Relaxed surfaces of PdIr5RhMn5Cr (I4mm)

Miller indices refer to the conventional cell with roughly a = 2.7 Å, c = 47.3 Å. A slab's termination, or an adsorbate's site, needn't be the most stable one. Unless it was free, the lattice is the bulk crystal's, which may come from another functional.

A (001) slab (2 Cr, 10 Ir, 10 Mn, 2 Pd and 2 Rh atoms), relaxed in RPBE with the first 12 atoms held:
26
Lattice="3.8746 0 0 0 3.8762 0 0 0 36.3402" pbc="T T F"
Pd 0 0 5.953
Pd 1.937 1.938 5.953
Mn 1.937 0 7.804
Mn 0 1.938 7.804
Ir 0 0 9.676
Ir 1.937 1.938 9.676
Mn 1.937 0 11.495
Mn 0 1.938 11.495
Ir 0 0 13.318
Ir 1.937 1.938 13.318
Mn 1.937 0 15.151
Mn 0 1.938 15.151
Ir 0 0 16.983
Ir 1.937 1.938 16.983
Mn 1.937 0 18.81
Mn 0 1.938 18.81
Ir 0 0 20.633
Ir 1.937 1.938 20.633
Mn 1.937 0 22.468
Mn 0 1.938 22.468
Ir 0 0 24.301
Ir 1.937 1.938 24.301
Cr 1.937 0 26.152
Cr 0 1.938 26.152
Rh 0 0 27.883
Rh 1.937 1.938 27.883

A (001) slab with N added as an adsorbate (8 Cr, 40 Ir, 40 Mn, 1 N, 8 Pd and 8 Rh atoms, net moment 0.8 μB), relaxed in RPBE with the first 48 atoms held:
105
Lattice="0 7.7523 0 -7.7492 -3.8762 0 0 0 36.3402" pbc="T T F"
Pd -5.812 -1.938 5.953
Pd -3.875 0 5.953
Pd 0 0 5.953
Pd -5.812 1.938 5.953
Pd -1.937 1.938 5.953
Pd -3.875 3.876 5.953
Pd 0 3.876 5.953
Pd -1.937 5.814 5.953
Mn -3.875 -1.938 7.804
Mn -5.812 0 7.804
Mn -1.937 0 7.804
Mn -3.875 1.938 7.804
Mn 0 1.938 7.804
Mn -5.812 3.876 7.804
Mn -1.937 3.876 7.804
Mn 0 5.814 7.804
Ir -5.812 -1.938 9.676
Ir -3.875 0 9.676
Ir 0 0 9.676
Ir -5.812 1.938 9.676
Ir -1.937 1.938 9.676
Ir -3.875 3.876 9.676
Ir 0 3.876 9.676
Ir -1.937 5.814 9.676
Mn -3.875 -1.938 11.495
Mn -5.812 0 11.495
Mn -1.937 0 11.495
Mn -3.875 1.938 11.495
Mn 0 1.938 11.495
Mn -5.812 3.876 11.495
Mn -1.937 3.876 11.495
Mn 0 5.814 11.495
Ir -5.812 -1.938 13.318
Ir -3.875 0 13.318
Ir 0 0 13.318
Ir -5.812 1.938 13.318
Ir -1.937 1.938 13.318
Ir -3.875 3.876 13.318
Ir 0 3.876 13.318
Ir -1.937 5.814 13.318
Mn -3.875 -1.938 15.151
Mn -5.812 0 15.151
Mn -1.937 0 15.151
Mn -3.875 1.938 15.151
Mn 0 1.938 15.151
Mn -5.812 3.876 15.151
Mn -1.937 3.876 15.151
Mn 0 5.814 15.151
Ir -5.812 -1.938 16.981
Ir -3.875 0 16.981
Ir 0 0 16.981
Ir -5.812 1.938 16.98
Ir -1.938 1.938 16.981
Ir -3.875 3.876 16.981
Ir 0 3.876 16.981
Ir -1.937 5.814 16.98
Mn -3.874 -1.938 18.808
Mn -5.811 0.001 18.807
Mn -1.938 -0.001 18.807
Mn -3.875 1.938 18.808
Mn 0 1.938 18.805
Mn -5.811 3.875 18.807
Mn -1.938 3.877 18.807
Mn 0 5.814 18.808
Ir -5.814 -1.938 20.629
Ir -3.875 0 20.632
Ir 0 0 20.63
Ir -5.812 1.938 20.633
Ir -1.936 1.938 20.629
Ir -3.875 3.876 20.632
Ir 0 3.876 20.63
Ir -1.937 5.814 20.633
Mn -3.879 -1.938 22.458
Mn -5.818 -0.007 22.463
Mn -1.931 0.007 22.463
Mn -3.87 1.938 22.458
Mn 0 1.938 22.466
Mn -5.818 3.883 22.463
Mn -1.931 3.869 22.463
Mn 0 5.814 22.459
Ir -5.814 -1.938 24.33
Ir -3.875 0 24.296
Ir 0 0.004 24.327
Ir -5.812 1.938 24.292
Ir -1.935 1.938 24.33
Ir -3.875 3.876 24.296
Ir 0 3.872 24.327
Ir -1.937 5.814 24.292
Cr -5.784 0.036 26.148
Cr -1.966 -0.036 26.148
Cr -3.885 1.938 26.122
Cr 0 1.938 26.134
Cr -5.784 3.84 26.148
Cr -1.966 3.912 26.148
Cr -3.864 5.814 26.122
Cr 0 5.814 26.118
Rh -3.875 0 27.895
Rh -5.792 1.938 27.9
Rh -3.875 3.876 27.895
Rh -1.957 5.814 27.9
Rh -5.717 -1.938 27.96
Rh -2.032 1.938 27.96
N 0 1.938 28.008
Rh 0 3.983 27.969
Rh 0 7.645 27.969

A (001) slab with O added as an adsorbate (8 Cr, 40 Ir, 40 Mn, 1 O, 8 Pd and 8 Rh atoms, net moment 0.3 μB), relaxed in RPBE with the first 48 atoms held:
105
Lattice="0 7.7523 0 -7.7492 -3.8762 0 0 0 36.3402" pbc="T T F"
Pd -5.812 -1.938 5.953
Pd -3.875 0 5.953
Pd 0 0 5.953
Pd -5.812 1.938 5.953
Pd -1.937 1.938 5.953
Pd -3.875 3.876 5.953
Pd 0 3.876 5.953
Pd -1.937 5.814 5.953
Mn -3.875 -1.938 7.804
Mn -5.812 0 7.804
Mn -1.937 0 7.804
Mn -3.875 1.938 7.804
Mn 0 1.938 7.804
Mn -5.812 3.876 7.804
Mn -1.937 3.876 7.804
Mn 0 5.814 7.804
Ir -5.812 -1.938 9.676
Ir -3.875 0 9.676
Ir 0 0 9.676
Ir -5.812 1.938 9.676
Ir -1.937 1.938 9.676
Ir -3.875 3.876 9.676
Ir 0 3.876 9.676
Ir -1.937 5.814 9.676
Mn -3.875 -1.938 11.495
Mn -5.812 0 11.495
Mn -1.937 0 11.495
Mn -3.875 1.938 11.495
Mn 0 1.938 11.495
Mn -5.812 3.876 11.495
Mn -1.937 3.876 11.495
Mn 0 5.814 11.495
Ir -5.812 -1.938 13.318
Ir -3.875 0 13.318
Ir 0 0 13.318
Ir -5.812 1.938 13.318
Ir -1.937 1.938 13.318
Ir -3.875 3.876 13.318
Ir 0 3.876 13.318
Ir -1.937 5.814 13.318
Mn -3.875 -1.938 15.151
Mn -5.812 0 15.151
Mn -1.937 0 15.151
Mn -3.875 1.938 15.151
Mn 0 1.938 15.151
Mn -5.812 3.876 15.151
Mn -1.937 3.876 15.151
Mn 0 5.814 15.151
Ir -5.812 -1.938 16.98
Ir -3.875 0 16.98
Ir 0 0 16.98
Ir -5.811 1.938 16.98
Ir -1.937 1.938 16.98
Ir -3.875 3.876 16.98
Ir 0 3.876 16.98
Ir -1.938 5.814 16.98
Mn -3.875 -1.938 18.806
Mn -5.812 0 18.805
Mn -1.937 0 18.805
Mn -3.874 1.938 18.806
Mn 0 1.938 18.806
Mn -5.812 3.877 18.805
Mn -1.937 3.876 18.805
Mn 0 5.814 18.804
Ir -5.812 -1.938 20.627
Ir -3.875 0 20.627
Ir -5.813 1.938 20.628
Ir -1.937 1.938 20.627
Ir -3.875 3.876 20.627
Ir 0 3.879 20.627
Ir -1.936 5.814 20.628
Ir 0 7.75 20.627
Mn -3.875 -1.938 22.459
Mn -5.811 0.003 22.459
Mn -1.938 -0.003 22.459
Mn -3.874 1.938 22.459
Mn 0 1.938 22.454
Mn -5.811 3.873 22.459
Mn -1.938 3.879 22.459
Mn 0 5.814 22.464
Ir -5.809 -1.938 24.285
Ir -3.875 0 24.298
Ir 0 0.003 24.299
Ir -5.805 1.938 24.307
Ir -1.94 1.938 24.285
Ir -3.875 3.876 24.298
Ir 0 3.873 24.299
Ir -1.944 5.814 24.307
Cr -5.806 -0.004 26.146
Cr -1.943 0.004 26.146
Cr 0 1.938 26.113
Cr -5.807 3.88 26.146
Cr -1.943 3.872 26.146
Cr 0 5.814 26.093
Cr -3.912 -1.938 26.162
Cr -3.838 1.938 26.162
Rh -5.869 -1.938 27.866
Rh -3.875 0 27.871
Rh -5.825 1.938 27.927
Rh -1.881 1.938 27.866
Rh -3.875 3.876 27.871
Rh 0 3.901 27.941
Rh -1.925 5.814 27.927
Rh 0 7.727 27.941
O 0 5.815 28.903

A (001) slab (8 Cr, 40 Ir, 40 Mn, 8 Pd and 8 Rh atoms), relaxed in RPBE with the first 48 atoms held:
104
Lattice="0 7.7523 0 -7.7492 -3.8762 0 0 0 36.3402" pbc="T T F"
Pd -5.812 -1.938 5.953
Pd -3.875 0 5.953
Pd 0 0 5.953
Pd -5.812 1.938 5.953
Pd -1.937 1.938 5.953
Pd -3.875 3.876 5.953
Pd 0 3.876 5.953
Pd -1.937 5.814 5.953
Mn -3.875 -1.938 7.804
Mn -5.812 0 7.804
Mn -1.937 0 7.804
Mn -3.875 1.938 7.804
Mn 0 1.938 7.804
Mn -5.812 3.876 7.804
Mn -1.937 3.876 7.804
Mn 0 5.814 7.804
Ir -5.812 -1.938 9.676
Ir -3.875 0 9.676
Ir 0 0 9.676
Ir -5.812 1.938 9.676
Ir -1.937 1.938 9.676
Ir -3.875 3.876 9.676
Ir 0 3.876 9.676
Ir -1.937 5.814 9.676
Mn -3.875 -1.938 11.495
Mn -5.812 0 11.495
Mn -1.937 0 11.495
Mn -3.875 1.938 11.495
Mn 0 1.938 11.495
Mn -5.812 3.876 11.495
Mn -1.937 3.876 11.495
Mn 0 5.814 11.495
Ir -5.812 -1.938 13.318
Ir -3.875 0 13.318
Ir 0 0 13.318
Ir -5.812 1.938 13.318
Ir -1.937 1.938 13.318
Ir -3.875 3.876 13.318
Ir 0 3.876 13.318
Ir -1.937 5.814 13.318
Mn -3.875 -1.938 15.151
Mn -5.812 0 15.151
Mn -1.937 0 15.151
Mn -3.875 1.938 15.151
Mn 0 1.938 15.151
Mn -5.812 3.876 15.151
Mn -1.937 3.876 15.151
Mn 0 5.814 15.151
Ir -5.812 -1.938 16.981
Ir -3.875 0 16.981
Ir 0 0 16.981
Ir -5.812 1.938 16.981
Ir -1.937 1.938 16.981
Ir -3.875 3.876 16.981
Ir 0 3.876 16.981
Ir -1.937 5.814 16.981
Mn -3.875 -1.938 18.807
Mn -5.812 0 18.807
Mn -1.937 0 18.807
Mn -3.875 1.938 18.807
Mn 0 1.938 18.807
Mn -5.812 3.876 18.807
Mn -1.937 3.876 18.807
Mn 0 5.814 18.807
Ir -5.812 -1.938 20.63
Ir -3.875 0 20.63
Ir 0 0 20.63
Ir -5.812 1.938 20.63
Ir -1.937 1.938 20.63
Ir -3.875 3.876 20.63
Ir 0 3.876 20.63
Ir -1.937 5.814 20.63
Mn -3.875 -1.938 22.462
Mn -5.812 0 22.462
Mn -1.937 0 22.462
Mn -3.874 1.938 22.462
Mn 0 1.938 22.463
Mn -5.812 3.876 22.462
Mn -1.937 3.876 22.462
Mn 0 5.814 22.463
Ir -5.812 -1.938 24.292
Ir -3.875 0 24.292
Ir 0 0 24.292
Ir -5.812 1.938 24.292
Ir -1.937 1.938 24.292
Ir -3.875 3.876 24.292
Ir 0 3.876 24.292
Ir -1.937 5.814 24.292
Cr -3.874 -1.938 26.145
Cr -5.812 0 26.147
Cr -1.937 0 26.147
Cr -3.875 1.938 26.145
Cr 0 1.938 26.147
Cr -5.812 3.876 26.147
Cr -1.937 3.876 26.147
Cr 0 5.814 26.148
Rh -5.812 -1.938 27.867
Rh -3.875 0 27.867
Rh 0 0 27.868
Rh -5.812 1.938 27.867
Rh -1.937 1.938 27.867
Rh -3.875 3.876 27.867
Rh 0 3.876 27.867
Rh -1.937 5.814 27.867
